Relaxed structures from a DFT study of an adlayer of atomic H on Al-terminated RuAl(100)

They can include metastable forms and reference structures, such as a clean host or a free molecule. Learned potentials proposed many of the starting structures, and made any amorphous part.

A slab (Al48H12Ru36), relaxed in rev-vdW-DF2 with the first 48 atoms held:
96
Lattice="10.7907 0 0 -4.1503 9.9606 0 0 0 25" pbc="T T F"
Al 0 0 6
Al 4.15 0.83 6
Al 8.3 1.66 6
Al 1.66 2.49 6
Al 5.81 3.32 6
Al -0.83 4.15 6
Al 3.32 4.98 6
Al 7.471 5.81 6
Al 0.83 6.64 6
Al 4.98 7.471 6
Al -1.66 8.3 6
Al 2.49 9.131 6
Ru 2.075 0.415 7.496
Ru 6.225 1.245 7.496
Ru -0.415 2.075 7.496
Ru 3.735 2.905 7.496
Ru 7.886 3.735 7.496
Ru 1.245 4.565 7.496
Ru 5.395 5.395 7.496
Ru -1.245 6.225 7.496
Ru 2.905 7.056 7.496
Ru 7.055 7.886 7.496
Ru 0.415 8.716 7.496
Ru 4.565 9.546 7.496
Al 0 0 8.993
Al 4.15 0.83 8.993
Al 8.3 1.66 8.993
Al 1.66 2.49 8.993
Al 5.81 3.32 8.993
Al -0.83 4.15 8.993
Al 3.32 4.98 8.993
Al 7.471 5.81 8.993
Al 0.83 6.64 8.993
Al 4.98 7.471 8.993
Al -1.66 8.3 8.993
Al 2.49 9.131 8.993
Ru 2.075 0.415 10.489
Ru 6.225 1.245 10.489
Ru -0.415 2.075 10.489
Ru 3.735 2.905 10.489
Ru 7.886 3.735 10.489
Ru 1.245 4.565 10.489
Ru 5.395 5.395 10.489
Ru -1.245 6.225 10.489
Ru 2.905 7.056 10.489
Ru 7.055 7.886 10.489
Ru 0.415 8.716 10.489
Ru 4.565 9.546 10.489
Al -0.005 0.016 11.938
Al 4.135 0.846 11.935
Al 8.307 1.688 11.943
Al 4.965 7.44 11.949
Al -1.649 8.278 11.934
Al 2.496 9.11 11.939
Al 1.658 2.517 11.951
Al 5.815 3.348 11.981
Al -0.829 4.151 12.004
Al 3.32 4.985 12.005
Al 7.477 5.787 11.99
Al 0.832 6.619 11.99
Ru 6.204 1.261 13.438
Ru 7.077 7.872 13.444
Ru 2.071 0.42 13.48
Ru 0.416 8.703 13.457
Ru 4.562 9.546 13.475
Ru -0.438 2.072 13.589
Ru 3.76 2.919 13.582
Ru 7.884 3.756 13.591
Ru 1.242 4.585 13.593
Ru 5.4 5.373 13.591
Ru -1.241 6.212 13.589
Ru 2.9 7.052 13.601
Al 4.171 0.751 14.728
Al 8.217 1.598 14.724
Al 1.674 2.453 14.705
Al 5.047 7.527 14.713
Al -1.66 8.349 14.729
Al 2.458 9.211 14.724
Al 6.657 9.866 14.732
Al 5.841 3.25 15.018
Al -0.834 4.158 15.026
Al 3.324 4.989 15.024
Al 7.452 5.887 15.01
Al 0.81 6.728 15.02
H -0.468 2.067 15.268
H 3.736 2.944 15.256
H 7.892 3.812 15.258
H 1.24 4.599 15.265
H 5.396 5.324 15.259
H -1.235 6.178 15.255
H 2.945 7.041 15.273
H 5.849 3.179 16.62
H -0.81 4.065 16.625
H 3.323 4.967 16.625
H 7.447 5.942 16.613
H 0.793 6.768 16.622

A slab (Al48H12Ru36), relaxed in rev-vdW-DF2 with the first 48 atoms held:
96
Lattice="10.7907 0 0 -4.1503 9.9606 0 0 0 25" pbc="T T F"
Al 0 0 6
Al 4.15 0.83 6
Al 8.3 1.66 6
Al 1.66 2.49 6
Al 5.81 3.32 6
Al -0.83 4.15 6
Al 3.32 4.98 6
Al 7.471 5.81 6
Al 0.83 6.64 6
Al 4.98 7.471 6
Al -1.66 8.3 6
Al 2.49 9.131 6
Ru 2.075 0.415 7.496
Ru 6.225 1.245 7.496
Ru -0.415 2.075 7.496
Ru 3.735 2.905 7.496
Ru 7.886 3.735 7.496
Ru 1.245 4.565 7.496
Ru 5.395 5.395 7.496
Ru -1.245 6.225 7.496
Ru 2.905 7.056 7.496
Ru 7.055 7.886 7.496
Ru 0.415 8.716 7.496
Ru 4.565 9.546 7.496
Al 0 0 8.993
Al 4.15 0.83 8.993
Al 8.3 1.66 8.993
Al 1.66 2.49 8.993
Al 5.81 3.32 8.993
Al -0.83 4.15 8.993
Al 3.32 4.98 8.993
Al 7.471 5.81 8.993
Al 0.83 6.64 8.993
Al 4.98 7.471 8.993
Al -1.66 8.3 8.993
Al 2.49 9.131 8.993
Ru 2.075 0.415 10.489
Ru 6.225 1.245 10.489
Ru -0.415 2.075 10.489
Ru 3.735 2.905 10.489
Ru 7.886 3.735 10.489
Ru 1.245 4.565 10.489
Ru 5.395 5.395 10.489
Ru -1.245 6.225 10.489
Ru 2.905 7.056 10.489
Ru 7.055 7.886 10.489
Ru 0.415 8.716 10.489
Ru 4.565 9.546 10.489
Al -0.001 0.013 11.945
Al -0.846 4.126 11.938
Al 3.347 4.955 11.945
Al 7.458 5.789 11.943
Al 0.842 6.644 11.93
Al -1.677 8.327 11.94
Al 2.489 9.156 11.945
Al 4.157 0.846 11.991
Al 8.295 1.658 11.997
Al 1.668 2.477 11.986
Al 5.805 3.32 12.004
Al 4.985 7.47 11.972
Ru -1.225 6.228 13.445
Ru 1.246 4.564 13.457
Ru 2.92 7.055 13.454
Ru 7.041 7.885 13.484
Ru 0.39 8.705 13.477
Ru 2.092 0.449 13.579
Ru 6.224 1.255 13.589
Ru -0.415 2.067 13.573
Ru 3.739 2.885 13.599
Ru 7.881 3.726 13.594
Ru 5.4 5.399 13.581
Ru 4.545 9.54 13.569
Al -0.772 4.221 14.716
Al 3.251 5.027 14.717
Al 7.525 5.886 14.722
Al 0.858 6.643 14.737
Al -1.667 8.248 14.728
Al 2.422 9.048 14.719
Al 6.658 9.898 14.713
Al 4.166 0.743 15.021
Al 8.3 1.658 15.006
Al 1.65 2.579 15.009
Al 5.793 3.323 15.021
Al 4.971 7.467 15.002
H -0.403 1.978 15.246
H 4.508 9.566 15.242
H 2.041 0.517 15.252
H 6.239 1.258 15.26
H 3.759 2.834 15.267
H 7.887 3.748 15.271
H 5.4 5.377 15.252
H 4.171 0.711 16.624
H 8.358 1.624 16.61
H 1.592 2.561 16.614
H 5.804 3.402 16.62
H 4.936 7.473 16.611

A slab (Al48H12Ru36), relaxed in rev-vdW-DF2 with the first 48 atoms held:
96
Lattice="10.7907 0 0 -4.1503 9.9606 0 0 0 25" pbc="T T F"
Al 0 0 6
Al 4.15 0.83 6
Al 8.3 1.66 6
Al 1.66 2.49 6
Al 5.81 3.32 6
Al -0.83 4.15 6
Al 3.32 4.98 6
Al 7.471 5.81 6
Al 0.83 6.64 6
Al 4.98 7.471 6
Al -1.66 8.3 6
Al 2.49 9.131 6
Ru 2.075 0.415 7.496
Ru 6.225 1.245 7.496
Ru -0.415 2.075 7.496
Ru 3.735 2.905 7.496
Ru 7.886 3.735 7.496
Ru 1.245 4.565 7.496
Ru 5.395 5.395 7.496
Ru -1.245 6.225 7.496
Ru 2.905 7.056 7.496
Ru 7.055 7.886 7.496
Ru 0.415 8.716 7.496
Ru 4.565 9.546 7.496
Al 0 0 8.993
Al 4.15 0.83 8.993
Al 8.3 1.66 8.993
Al 1.66 2.49 8.993
Al 5.81 3.32 8.993
Al -0.83 4.15 8.993
Al 3.32 4.98 8.993
Al 7.471 5.81 8.993
Al 0.83 6.64 8.993
Al 4.98 7.471 8.993
Al -1.66 8.3 8.993
Al 2.49 9.131 8.993
Ru 2.075 0.415 10.489
Ru 6.225 1.245 10.489
Ru -0.415 2.075 10.489
Ru 3.735 2.905 10.489
Ru 7.886 3.735 10.489
Ru 1.245 4.565 10.489
Ru 5.395 5.395 10.489
Ru -1.245 6.225 10.489
Ru 2.905 7.056 10.489
Ru 7.055 7.886 10.489
Ru 0.415 8.716 10.489
Ru 4.565 9.546 10.489
Al -0.845 4.115 11.944
Al 3.341 4.956 11.941
Al 7.458 5.795 11.942
Al 0.841 6.645 11.926
Al 4.981 7.476 11.94
Al -1.669 8.332 11.937
Al 2.5 9.156 11.949
Al 0.003 0.021 11.986
Al 4.145 0.841 11.999
Al 8.298 1.668 11.997
Al 1.664 2.47 11.996
Al 5.807 3.309 11.992
Ru -1.227 6.226 13.436
Ru 1.246 4.57 13.452
Ru 2.915 7.053 13.482
Ru 7.052 7.901 13.475
Ru 0.401 8.702 13.475
Ru 2.068 0.435 13.596
Ru 6.223 1.259 13.582
Ru -0.412 2.055 13.587
Ru 3.737 2.88 13.591
Ru 7.876 3.735 13.595
Ru 5.398 5.367 13.56
Ru 4.567 9.579 13.571
Al -0.772 4.209 14.708
Al 3.242 5.003 14.722
Al 7.522 5.905 14.715
Al 0.831 6.638 14.747
Al 4.995 7.477 14.704
Al -1.653 8.25 14.73
Al 2.43 9.071 14.717
Al 4.154 0.741 15.012
Al 8.309 1.672 15.02
Al 1.643 2.565 15.011
Al 5.793 3.307 15.027
Al 6.669 9.888 15.026
H 5.389 5.372 15.241
H 4.531 9.606 15.245
H 2.051 0.521 15.26
H 6.237 1.262 15.253
H -0.41 1.998 15.255
H 3.756 2.822 15.259
H 7.875 3.762 15.272
H 4.186 0.714 16.614
H 8.291 1.671 16.62
H 1.629 2.626 16.612
H 5.782 3.415 16.624
H 6.642 9.856 16.627

A slab (Al48H12Ru36), relaxed in rev-vdW-DF2 with the first 48 atoms held:
96
Lattice="10.7907 0 0 -4.1503 9.9606 0 0 0 25" pbc="T T F"
Al 0 0 6
Al 4.15 0.83 6
Al 8.3 1.66 6
Al 1.66 2.49 6
Al 5.81 3.32 6
Al -0.83 4.15 6
Al 3.32 4.98 6
Al 7.471 5.81 6
Al 0.83 6.64 6
Al 4.98 7.471 6
Al -1.66 8.3 6
Al 2.49 9.131 6
Ru 2.075 0.415 7.496
Ru 6.225 1.245 7.496
Ru -0.415 2.075 7.496
Ru 3.735 2.905 7.496
Ru 7.886 3.735 7.496
Ru 1.245 4.565 7.496
Ru 5.395 5.395 7.496
Ru -1.245 6.225 7.496
Ru 2.905 7.056 7.496
Ru 7.055 7.886 7.496
Ru 0.415 8.716 7.496
Ru 4.565 9.546 7.496
Al 0 0 8.993
Al 4.15 0.83 8.993
Al 8.3 1.66 8.993
Al 1.66 2.49 8.993
Al 5.81 3.32 8.993
Al -0.83 4.15 8.993
Al 3.32 4.98 8.993
Al 7.471 5.81 8.993
Al 0.83 6.64 8.993
Al 4.98 7.471 8.993
Al -1.66 8.3 8.993
Al 2.49 9.131 8.993
Ru 2.075 0.415 10.489
Ru 6.225 1.245 10.489
Ru -0.415 2.075 10.489
Ru 3.735 2.905 10.489
Ru 7.886 3.735 10.489
Ru 1.245 4.565 10.489
Ru 5.395 5.395 10.489
Ru -1.245 6.225 10.489
Ru 2.905 7.056 10.489
Ru 7.055 7.886 10.489
Ru 0.415 8.716 10.489
Ru 4.565 9.546 10.489
Al 4.131 0.812 11.945
Al 8.312 1.693 11.944
Al 1.655 2.461 11.943
Al 3.34 4.99 11.938
Al 0.801 6.659 11.941
Al 5.011 7.443 11.947
Al 2.472 9.131 11.94
Al 0.029 0.001 11.981
Al 5.836 3.345 11.981
Al -0.871 4.146 11.991
Al 7.466 5.811 12.01
Al -1.659 8.294 12
Ru 1.221 4.56 13.425
Ru 4.591 9.551 13.431
Ru 6.22 1.255 13.464
Ru 3.755 2.922 13.462
Ru 2.903 7.06 13.479
Ru 2.058 0.397 13.595
Ru -0.41 2.074 13.582
Ru 7.88 3.743 13.609
Ru 5.396 5.374 13.611
Ru -1.258 6.224 13.591
Ru 7.069 7.888 13.589
Ru 0.413 8.713 13.598
Al 4.186 0.908 14.717
Al 8.247 1.592 14.72
Al 1.727 2.568 14.712
Al 3.235 4.956 14.73
Al 0.893 6.572 14.724
Al 4.923 7.519 14.714
Al 2.575 9.173 14.719
Al 5.767 3.243 15.035
Al -0.769 4.158 15
Al 7.461 5.798 15.038
Al -1.659 8.299 15.034
Al 6.565 9.948 15.007
H 2.031 0.419 15.27
H -0.411 2.072 15.252
H 7.91 3.74 15.277
H 5.401 5.394 15.281
H -1.276 6.237 15.26
H 7.085 7.874 15.258
H 0.427 8.709 15.276
H 10.691 0.011 16.613
H 5.777 3.265 16.641
H -0.723 4.137 16.605
H 7.428 5.86 16.634
H -1.578 8.32 16.633

A slab (Al48H14Ru36), relaxed in rev-vdW-DF2 with the first 48 atoms held:
98
Lattice="10.7907 0 0 -4.1503 9.9606 0 0 0 25" pbc="T T F"
Al 0 0 6
Al 4.15 0.83 6
Al 8.3 1.66 6
Al 1.66 2.49 6
Al 5.81 3.32 6
Al -0.83 4.15 6
Al 3.32 4.98 6
Al 7.471 5.81 6
Al 0.83 6.64 6
Al 4.98 7.471 6
Al -1.66 8.3 6
Al 2.49 9.131 6
Ru 2.075 0.415 7.496
Ru 6.225 1.245 7.496
Ru -0.415 2.075 7.496
Ru 3.735 2.905 7.496
Ru 7.886 3.735 7.496
Ru 1.245 4.565 7.496
Ru 5.395 5.395 7.496
Ru -1.245 6.225 7.496
Ru 2.905 7.056 7.496
Ru 7.055 7.886 7.496
Ru 0.415 8.716 7.496
Ru 4.565 9.546 7.496
Al 0 0 8.993
Al 4.15 0.83 8.993
Al 8.3 1.66 8.993
Al 1.66 2.49 8.993
Al 5.81 3.32 8.993
Al -0.83 4.15 8.993
Al 3.32 4.98 8.993
Al 7.471 5.81 8.993
Al 0.83 6.64 8.993
Al 4.98 7.471 8.993
Al -1.66 8.3 8.993
Al 2.49 9.131 8.993
Ru 2.075 0.415 10.489
Ru 6.225 1.245 10.489
Ru -0.415 2.075 10.489
Ru 3.735 2.905 10.489
Ru 7.886 3.735 10.489
Ru 1.245 4.565 10.489
Ru 5.395 5.395 10.489
Ru -1.245 6.225 10.489
Ru 2.905 7.056 10.489
Ru 7.055 7.886 10.489
Ru 0.415 8.716 10.489
Ru 4.565 9.546 10.489
Al -0.846 4.124 11.937
Al 3.345 4.955 11.937
Al 7.46 5.809 11.94
Al 0.832 6.642 11.922
Al -1.69 8.323 11.941
Al 2.509 9.16 11.94
Al 0.002 0.007 11.991
Al 4.146 0.847 11.988
Al 8.302 1.648 11.993
Al 1.665 2.474 11.987
Al 5.802 3.317 11.991
Al 4.997 7.477 11.979
Ru 1.244 4.571 13.444
Ru 2.911 7.052 13.443
Ru 0.413 8.709 13.446
Ru -1.231 6.231 13.471
Ru 2.071 0.44 13.575
Ru 6.222 1.255 13.57
Ru -0.414 2.065 13.566
Ru 3.738 2.887 13.581
Ru 7.878 3.71 13.557
Ru 5.4 5.397 13.562
Ru 7.031 7.903 13.569
Ru 4.577 9.543 13.575
Al -0.773 4.205 14.707
Al 3.248 5.018 14.707
Al 7.524 5.822 14.69
Al 0.859 6.646 14.737
Al -1.595 8.281 14.707
Al 2.441 9.063 14.701
Al 0.015 0.005 15.019
Al 4.16 0.75 14.997
Al 8.302 1.646 14.999
Al 1.65 2.571 14.997
Al 5.789 3.317 15.006
Al 4.895 7.455 14.994
H 2.051 0.5 15.242
H 6.233 1.265 15.241
H -0.425 2.051 15.236
H 3.757 2.837 15.249
H 7.88 3.71 15.235
H 5.464 5.402 15.234
H 6.998 7.88 15.245
H 4.59 9.558 15.245
H 4.18 0.703 16.597
H 8.302 1.665 16.598
H 1.621 2.626 16.597
H 5.807 3.411 16.603
H 4.903 7.409 16.597
H -4.097 9.926 16.614

A slab (Al48H14Ru36), relaxed in rev-vdW-DF2 with the first 48 atoms held:
98
Lattice="10.7907 0 0 -4.1503 9.9606 0 0 0 25" pbc="T T F"
Al 0 0 6
Al 4.15 0.83 6
Al 8.3 1.66 6
Al 1.66 2.49 6
Al 5.81 3.32 6
Al -0.83 4.15 6
Al 3.32 4.98 6
Al 7.471 5.81 6
Al 0.83 6.64 6
Al 4.98 7.471 6
Al -1.66 8.3 6
Al 2.49 9.131 6
Ru 2.075 0.415 7.496
Ru 6.225 1.245 7.496
Ru -0.415 2.075 7.496
Ru 3.735 2.905 7.496
Ru 7.886 3.735 7.496
Ru 1.245 4.565 7.496
Ru 5.395 5.395 7.496
Ru -1.245 6.225 7.496
Ru 2.905 7.056 7.496
Ru 7.055 7.886 7.496
Ru 0.415 8.716 7.496
Ru 4.565 9.546 7.496
Al 0 0 8.993
Al 4.15 0.83 8.993
Al 8.3 1.66 8.993
Al 1.66 2.49 8.993
Al 5.81 3.32 8.993
Al -0.83 4.15 8.993
Al 3.32 4.98 8.993
Al 7.471 5.81 8.993
Al 0.83 6.64 8.993
Al 4.98 7.471 8.993
Al -1.66 8.3 8.993
Al 2.49 9.131 8.993
Ru 2.075 0.415 10.489
Ru 6.225 1.245 10.489
Ru -0.415 2.075 10.489
Ru 3.735 2.905 10.489
Ru 7.886 3.735 10.489
Ru 1.245 4.565 10.489
Ru 5.395 5.395 10.489
Ru -1.245 6.225 10.489
Ru 2.905 7.056 10.489
Ru 7.055 7.886 10.489
Ru 0.415 8.716 10.489
Ru 4.565 9.546 10.489
Al 8.267 1.683 11.944
Al 1.691 2.47 11.931
Al 3.342 4.966 11.941
Al 0.796 6.663 11.944
Al 5.011 7.45 11.931
Al -4.129 9.946 11.941
Al 4.155 0.827 11.996
Al 5.824 3.311 12.003
Al -0.869 4.176 11.968
Al 7.475 5.807 11.996
Al -1.646 8.291 12.003
Al 2.451 9.156 11.968
Ru -0.416 2.101 13.434
Ru 1.221 4.556 13.434
Ru 2.904 7.082 13.434
Ru 4.541 9.536 13.434
Ru 2.086 0.403 13.57
Ru 6.219 1.232 13.595
Ru 3.751 2.9 13.57
Ru 7.896 3.746 13.594
Ru 5.406 5.383 13.57
Ru -1.251 6.212 13.595
Ru 7.071 7.88 13.57
Ru 0.425 8.726 13.595
Al 10.7 0.06 14.687
Al 8.373 1.612 14.711
Al 1.602 2.53 14.695
Al 3.23 5.04 14.687
Al 0.902 6.592 14.711
Al 4.922 7.51 14.695
Al 4.156 0.827 15.03
Al 5.821 3.313 15.014
Al -0.758 4.103 15.015
Al 7.476 5.807 15.03
Al -1.649 8.294 15.014
Al 2.562 9.083 15.014
H 2.059 0.418 15.245
H 3.727 2.918 15.245
H 5.378 5.398 15.245
H 7.048 7.899 15.245
H 6.226 1.229 15.264
H 7.901 3.74 15.263
H -1.245 6.209 15.264
H 0.431 8.721 15.263
H 4.081 0.875 16.623
H 5.801 3.327 16.611
H -0.762 4.105 16.619
H 7.401 5.855 16.623
H -1.67 8.308 16.611
H 2.559 9.085 16.619

A slab (Al48H14Ru36), relaxed in rev-vdW-DF2 with the first 48 atoms held:
98
Lattice="10.7907 0 0 -4.1503 9.9606 0 0 0 25" pbc="T T F"
Al 0 0 6
Al 4.15 0.83 6
Al 8.3 1.66 6
Al 1.66 2.49 6
Al 5.81 3.32 6
Al -0.83 4.15 6
Al 3.32 4.98 6
Al 7.471 5.81 6
Al 0.83 6.64 6
Al 4.98 7.471 6
Al -1.66 8.3 6
Al 2.49 9.131 6
Ru 2.075 0.415 7.496
Ru 6.225 1.245 7.496
Ru -0.415 2.075 7.496
Ru 3.735 2.905 7.496
Ru 7.886 3.735 7.496
Ru 1.245 4.565 7.496
Ru 5.395 5.395 7.496
Ru -1.245 6.225 7.496
Ru 2.905 7.056 7.496
Ru 7.055 7.886 7.496
Ru 0.415 8.716 7.496
Ru 4.565 9.546 7.496
Al 0 0 8.993
Al 4.15 0.83 8.993
Al 8.3 1.66 8.993
Al 1.66 2.49 8.993
Al 5.81 3.32 8.993
Al -0.83 4.15 8.993
Al 3.32 4.98 8.993
Al 7.471 5.81 8.993
Al 0.83 6.64 8.993
Al 4.98 7.471 8.993
Al -1.66 8.3 8.993
Al 2.49 9.131 8.993
Ru 2.075 0.415 10.489
Ru 6.225 1.245 10.489
Ru -0.415 2.075 10.489
Ru 3.735 2.905 10.489
Ru 7.886 3.735 10.489
Ru 1.245 4.565 10.489
Ru 5.395 5.395 10.489
Ru -1.245 6.225 10.489
Ru 2.905 7.056 10.489
Ru 7.055 7.886 10.489
Ru 0.415 8.716 10.489
Ru 4.565 9.546 10.489
Al 5.788 3.287 11.937
Al -0.804 4.136 11.936
Al 3.312 4.964 11.939
Al 7.472 5.836 11.931
Al 0.824 6.648 11.934
Al 4.994 7.502 11.945
Al 4.142 0.837 11.999
Al 8.309 1.629 11.98
Al 1.659 2.468 11.997
Al -1.665 8.329 11.991
Al 2.486 9.151 11.982
Al -4.146 9.959 12.008
Ru 7.889 3.716 13.412
Ru 1.251 4.54 13.548
Ru 5.415 5.396 13.455
Ru -1.244 6.238 13.464
Ru 2.886 7.069 13.456
Ru 2.074 0.407 13.589
Ru 6.23 1.226 13.568
Ru -0.417 2.071 13.577
Ru 3.728 2.91 13.582
Ru 7.062 7.884 13.592
Ru 0.41 8.748 13.556
Ru 4.559 9.564 13.576
Al 5.873 3.371 14.705
Al -0.911 4.205 14.709
Al 3.366 5.074 14.715
Al 7.506 5.725 14.724
Al 0.82 6.647 14.698
Al 4.923 7.417 14.71
Al 4.153 0.84 15.015
Al 8.28 1.728 14.995
Al 1.656 2.473 15.013
Al -1.641 8.229 15.012
Al 2.506 9.063 15.007
Al 6.636 9.959 15.017
H 6.226 1.167 15.235
H -0.405 2.067 15.246
H 1.241 4.542 15.23
H 0.403 8.803 15.223
H 4.559 9.619 15.242
H 2.085 0.377 15.256
H 3.734 2.94 15.256
H 7.023 7.896 15.263
H 4.19 0.899 16.61
H 8.258 1.812 16.594
H 1.638 2.583 16.609
H -1.611 8.199 16.611
H 2.501 9.027 16.607
H 6.597 9.919 16.612

A slab (Al48H14Ru36), relaxed in rev-vdW-DF2 with the first 48 atoms held:
98
Lattice="10.7907 0 0 -4.1503 9.9606 0 0 0 25" pbc="T T F"
Al 0 0 6
Al 4.15 0.83 6
Al 8.3 1.66 6
Al 1.66 2.49 6
Al 5.81 3.32 6
Al -0.83 4.15 6
Al 3.32 4.98 6
Al 7.471 5.81 6
Al 0.83 6.64 6
Al 4.98 7.471 6
Al -1.66 8.3 6
Al 2.49 9.131 6
Ru 2.075 0.415 7.496
Ru 6.225 1.245 7.496
Ru -0.415 2.075 7.496
Ru 3.735 2.905 7.496
Ru 7.886 3.735 7.496
Ru 1.245 4.565 7.496
Ru 5.395 5.395 7.496
Ru -1.245 6.225 7.496
Ru 2.905 7.056 7.496
Ru 7.055 7.886 7.496
Ru 0.415 8.716 7.496
Ru 4.565 9.546 7.496
Al 0 0 8.993
Al 4.15 0.83 8.993
Al 8.3 1.66 8.993
Al 1.66 2.49 8.993
Al 5.81 3.32 8.993
Al -0.83 4.15 8.993
Al 3.32 4.98 8.993
Al 7.471 5.81 8.993
Al 0.83 6.64 8.993
Al 4.98 7.471 8.993
Al -1.66 8.3 8.993
Al 2.49 9.131 8.993
Ru 2.075 0.415 10.489
Ru 6.225 1.245 10.489
Ru -0.415 2.075 10.489
Ru 3.735 2.905 10.489
Ru 7.886 3.735 10.489
Ru 1.245 4.565 10.489
Ru 5.395 5.395 10.489
Ru -1.245 6.225 10.489
Ru 2.905 7.056 10.489
Ru 7.055 7.886 10.489
Ru 0.415 8.716 10.489
Ru 4.565 9.546 10.489
Al 8.272 1.687 11.938
Al 1.689 2.463 11.938
Al 3.343 4.956 11.938
Al 0.795 6.657 11.937
Al 5.015 7.454 11.937
Al 2.467 9.155 11.938
Al 4.144 0.825 11.996
Al 5.817 3.326 11.996
Al -0.869 4.165 11.975
Al 7.467 5.821 12.002
Al -1.656 8.29 12.003
Al -4.111 9.946 11.975
Ru -0.415 2.075 13.436
Ru 1.223 4.552 13.432
Ru 2.905 7.056 13.43
Ru 4.588 9.559 13.432
Ru 2.079 0.394 13.581
Ru 6.213 1.258 13.579
Ru 3.748 2.892 13.579
Ru 7.882 3.757 13.581
Ru 5.392 5.393 13.585
Ru -1.255 6.208 13.581
Ru 7.065 7.903 13.581
Ru 0.419 8.718 13.585
Al 8.378 1.637 14.698
Al 1.583 2.514 14.698
Al 3.224 5.013 14.701
Al 0.883 6.577 14.707
Al 4.928 7.535 14.707
Al 2.587 9.098 14.701
Al 10.724 0.074 15.002
Al 4.143 0.822 15.021
Al 5.818 3.329 15.021
Al -0.763 4.076 15.002
Al 7.474 5.822 15.024
Al -1.663 8.289 15.024
H -1.255 6.197 15.248
H 7.066 7.915 15.248
H 2.072 0.391 15.251
H 6.244 1.246 15.256
H 3.717 2.905 15.256
H 7.889 3.759 15.25
H 5.366 5.412 15.26
H 0.444 8.698 15.26
H 10.738 0.037 16.606
H 4.158 0.827 16.619
H 5.803 3.323 16.619
H -0.777 4.113 16.606
H 7.405 5.855 16.617
H -1.595 8.256 16.617

A slab (Al48H16Ru36), relaxed in rev-vdW-DF2 with the first 48 atoms held:
100
Lattice="10.7907 0 0 -4.1503 9.9606 0 0 0 25" pbc="T T F"
Al 0 0 6
Al 4.15 0.83 6
Al 8.3 1.66 6
Al 1.66 2.49 6
Al 5.81 3.32 6
Al -0.83 4.15 6
Al 3.32 4.98 6
Al 7.471 5.81 6
Al 0.83 6.64 6
Al 4.98 7.471 6
Al -1.66 8.3 6
Al 2.49 9.131 6
Ru 2.075 0.415 7.496
Ru 6.225 1.245 7.496
Ru -0.415 2.075 7.496
Ru 3.735 2.905 7.496
Ru 7.886 3.735 7.496
Ru 1.245 4.565 7.496
Ru 5.395 5.395 7.496
Ru -1.245 6.225 7.496
Ru 2.905 7.056 7.496
Ru 7.055 7.886 7.496
Ru 0.415 8.716 7.496
Ru 4.565 9.546 7.496
Al 0 0 8.993
Al 4.15 0.83 8.993
Al 8.3 1.66 8.993
Al 1.66 2.49 8.993
Al 5.81 3.32 8.993
Al -0.83 4.15 8.993
Al 3.32 4.98 8.993
Al 7.471 5.81 8.993
Al 0.83 6.64 8.993
Al 4.98 7.471 8.993
Al -1.66 8.3 8.993
Al 2.49 9.131 8.993
Ru 2.075 0.415 10.489
Ru 6.225 1.245 10.489
Ru -0.415 2.075 10.489
Ru 3.735 2.905 10.489
Ru 7.886 3.735 10.489
Ru 1.245 4.565 10.489
Ru 5.395 5.395 10.489
Ru -1.245 6.225 10.489
Ru 2.905 7.056 10.489
Ru 7.055 7.886 10.489
Ru 0.415 8.716 10.489
Ru 4.565 9.546 10.489
Al 8.306 1.638 11.924
Al 5.788 3.317 11.924
Al -0.808 4.136 11.916
Al 7.449 5.825 11.916
Al 0.852 6.644 11.924
Al -1.666 8.322 11.924
Al 0 0 11.976
Al 4.135 0.84 11.965
Al 1.666 2.486 11.966
Al 3.32 4.98 11.976
Al 4.975 7.474 11.966
Al 2.505 9.121 11.965
Ru 6.204 1.213 13.528
Ru -0.391 2.07 13.548
Ru 7.883 3.731 13.454
Ru 1.259 4.545 13.548
Ru 5.382 5.416 13.548
Ru -1.242 6.229 13.454
Ru 7.032 7.89 13.548
Ru 0.436 8.747 13.527
Ru 2.071 0.425 13.56
Ru 3.724 2.905 13.56
Ru 2.916 7.056 13.56
Ru 4.569 9.536 13.56
Al 8.289 1.697 14.669
Al 5.849 3.324 14.669
Al -0.884 4.187 14.696
Al 7.525 5.774 14.696
Al 0.791 6.637 14.669
Al -1.648 8.264 14.669
Al 0 0 14.984
Al 4.135 0.84 14.982
Al 1.666 2.487 15.003
Al 3.32 4.981 14.984
Al 4.975 7.474 15.003
Al 2.505 9.12 14.982
H 2.076 0.393 15.235
H 6.197 1.202 15.209
H -0.401 2.079 15.227
H 3.756 2.912 15.235
H 1.248 4.55 15.227
H 5.393 5.41 15.227
H 2.885 7.048 15.235
H 7.04 7.883 15.227
H 0.443 8.758 15.209
H 4.564 9.568 15.235
H 10.79 0 16.583
H 4.156 0.825 16.581
H 1.606 2.525 16.598
H 3.32 4.98 16.583
H 5.034 7.434 16.598
H 2.483 9.135 16.581
